Relaxed structures: Pm-3m KZnF3(100) on P4mm PbTiO3(100)

1 cell of KZnF3(100) on 1 of PbTiO3(100), with [001] along [010]; the film is strained by +2.4% and −3.5% in the plane and +0.7% along its normal. The learned potential PET-MAD placed the film on the substrate, for up to three pairs of terminations. DFT then relaxed up to 6 Å on each side of the interface, with the rest of the substrate held and the rest of the film rigid, and the same atoms of each slab alone.

The interface (15 F, 5 K, 15 O, 5 Pb, 5 Ti and 5 Zn atoms), relaxed in r2SCAN+rVV10:
50
Lattice="3.8953 0 0 0 4.1329 0 0 0 51.2" pbc="T T F"
O 1.945 2.581 6.685
Pb 0.01 3.959 6.697
O 1.941 0.439 8.546
Ti 1.952 2.214 8.533
O 3.893 2.579 8.565
O 1.944 2.558 10.537
Pb 0.008 4.118 10.561
O 1.948 0.443 12.471
Ti 1.948 2.231 12.471
O 0 2.542 12.471
Pb 0 0.016 14.419
O 1.948 2.542 14.419
O 1.948 0.443 16.366
Ti 1.948 2.231 16.366
O 0 2.542 16.366
Pb 0 0.016 18.314
O 1.948 2.542 18.314
Ti 1.95 2.226 20.242
O 1.948 0.456 20.255
O 0 2.547 20.257
O 1.949 2.539 22.207
Pb 3.894 0.027 22.267
O 1.948 0.468 24.145
Ti 1.942 2.235 24.082
O 0.003 2.513 24.152
F 1.951 2.447 26.133
K 0.002 0.316 26.174
F 1.95 0.346 28.183
F 0.003 2.406 28.17
Zn 1.951 2.41 28.172
K 0.004 0.345 30.198
F 1.952 2.412 30.195
F 1.953 0.345 32.217
F 0.005 2.412 32.217
Zn 1.953 2.412 32.217
K 0.005 0.345 34.248
F 1.953 2.412 34.248
F 1.953 0.345 36.28
F 0.005 2.412 36.28
Zn 1.953 2.412 36.28
K 0.005 0.345 38.312
F 1.953 2.412 38.312
F 1.95 0.346 40.332
F 0.003 2.41 40.338
Zn 1.95 2.413 40.331
K 0.001 0.343 42.41
F 1.949 2.41 42.355
F 1.945 0.346 44.343
Zn 1.947 2.413 44.347
F 3.895 2.41 44.508

The strained slab of Pm-3m KZnF3(100) alone (15 F, 5 K and 5 Zn atoms), relaxed in r2SCAN+rVV10:
25
Lattice="3.8953 0 0 0 4.1329 0 0 0 32" pbc="T T F"
F 1.951 2.406 6.82
K 0.005 0.339 6.98
Zn 1.952 2.408 8.821
F 1.952 0.342 8.862
F 0.005 2.404 8.869
K 0.007 0.34 10.895
F 1.955 2.406 10.863
F 1.956 0.343 12.888
F 0.008 2.409 12.888
Zn 1.956 2.409 12.888
K 0.008 0.343 14.92
F 1.956 2.409 14.92
F 1.956 0.343 16.952
F 0.008 2.409 16.952
Zn 1.956 2.409 16.952
K 0.008 0.343 18.983
F 1.956 2.409 18.983
F 1.953 0.344 21.004
F 0.006 2.407 21.009
Zn 1.953 2.41 21.002
F 1.952 2.408 23.027
K 0.004 0.341 23.082
F 1.948 0.344 25.015
Zn 1.95 2.41 25.019
F 0.002 2.408 25.18

The interface (15 F, 5 K, 15 O, 5 Pb, 5 Ti and 5 Zn atoms), relaxed in r2SCAN+rVV10:
50
Lattice="3.8953 0 0 0 4.1329 0 0 0 51.2" pbc="T T F"
O 1.945 2.581 6.667
Pb 0.01 3.959 6.678
O 1.941 0.439 8.528
Ti 1.952 2.214 8.514
O 3.893 2.579 8.546
O 1.944 2.558 10.519
Pb 0.008 4.118 10.543
O 1.948 0.443 12.453
Ti 1.948 2.231 12.453
O 0 2.542 12.453
Pb 0 0.016 14.4
O 1.948 2.542 14.4
O 1.948 0.443 16.348
Ti 1.948 2.231 16.348
O 0 2.542 16.348
Pb 0 0.016 18.296
O 1.948 2.542 18.296
O 1.948 0.457 20.241
Ti 1.938 2.227 20.22
O 0.001 2.551 20.236
O 1.968 2.529 22.19
Pb 3.84 0.031 22.272
O 0.026 2.48 24.038
Ti 1.841 2.244 24.05
O 1.962 0.425 24.215
F 2.013 2.43 26.103
Zn 2.056 0.332 26.27
F 0.098 0.37 26.511
F 2.045 0.344 28.303
K 0.095 2.415 28.313
F 0.095 0.346 30.336
Zn 2.042 0.347 30.326
F 2.042 2.413 30.319
F 2.041 0.346 32.348
K 0.094 2.413 32.348
F 0.094 0.346 34.38
Zn 2.041 0.346 34.38
F 2.041 2.413 34.38
F 2.041 0.346 36.411
K 0.094 2.413 36.411
F 0.094 0.346 38.443
Zn 2.041 0.346 38.443
F 2.041 2.413 38.443
K 0.092 2.408 40.435
F 2.041 0.345 40.468
F 0.092 0.342 42.462
Zn 2.038 0.344 42.509
F 2.038 2.409 42.469
K 0.092 2.41 44.352
F 2.037 0.344 44.511

The strained slab of Pm-3m KZnF3(100) alone (15 F, 5 K and 5 Zn atoms), relaxed in r2SCAN+rVV10:
25
Lattice="3.8953 0 0 0 4.1329 0 0 0 32" pbc="T T F"
F 0.083 0.346 6.804
Zn 2.031 0.346 6.988
F 2.031 2.413 6.986
K 0.085 2.412 8.918
F 2.032 0.346 8.973
F 0.085 0.346 10.982
Zn 2.033 0.346 10.999
F 2.033 2.412 10.99
F 2.035 0.346 13.015
K 0.087 2.412 13.015
F 0.087 0.346 15.047
Zn 2.035 0.346 15.047
F 2.035 2.412 15.047
F 2.035 0.346 17.078
K 0.087 2.412 17.078
F 0.087 0.346 19.11
Zn 2.035 0.346 19.11
F 2.035 2.412 19.11
F 2.034 0.344 21.135
K 0.085 2.408 21.102
F 0.085 0.342 23.13
F 2.032 2.408 23.137
Zn 2.031 0.343 23.176
K 0.085 2.409 25.02
F 2.03 0.344 25.178

The interface (15 F, 5 K, 15 O, 5 Pb, 5 Ti and 5 Zn atoms), relaxed in r2SCAN+rVV10:
50
Lattice="3.8953 0 0 0 4.1329 0 0 0 51.2" pbc="T T F"
O 0.003 2.51 6.697
O 1.948 0.468 6.807
Ti 1.946 2.236 6.886
Pb 0 0.076 8.55
O 1.948 2.512 8.695
O 1.946 0.462 10.661
Ti 1.941 2.227 10.681
O 0.001 2.549 10.658
Pb 0 0.016 12.595
O 1.948 2.542 12.595
O 1.948 0.443 14.542
Ti 1.948 2.231 14.542
O 0 2.542 14.542
Pb 0 0.016 16.49
O 1.948 2.542 16.49
O 1.948 0.443 18.438
Ti 1.948 2.231 18.438
O 0 2.542 18.438
O 1.948 2.552 20.376
Pb 3.893 4.13 20.359
O 0.001 2.563 22.328
O 1.949 0.445 22.35
Ti 1.944 2.224 22.353
O 1.949 2.56 24.242
Pb 3.889 4.087 24.225
Zn 1.947 2.298 26.24
F 1.948 0.292 26.346
F 0.001 2.439 26.334
K 0.002 0.27 28.333
F 1.947 2.336 28.289
F 1.948 0.273 30.322
F 0.001 2.34 30.318
Zn 1.948 2.339 30.31
K 0.001 0.274 32.334
F 1.948 2.34 32.334
F 1.948 0.274 34.366
F 0.001 2.34 34.366
Zn 1.948 2.34 34.366
K 0.001 0.274 36.398
F 1.948 2.34 36.398
F 1.948 0.274 38.429
F 0.001 2.34 38.429
Zn 1.948 2.34 38.429
K 3.894 0.269 40.422
F 1.948 2.339 40.455
F 3.894 2.336 42.449
F 1.946 0.27 42.456
Zn 1.945 2.338 42.495
K 3.894 0.271 44.339
F 1.944 2.338 44.498
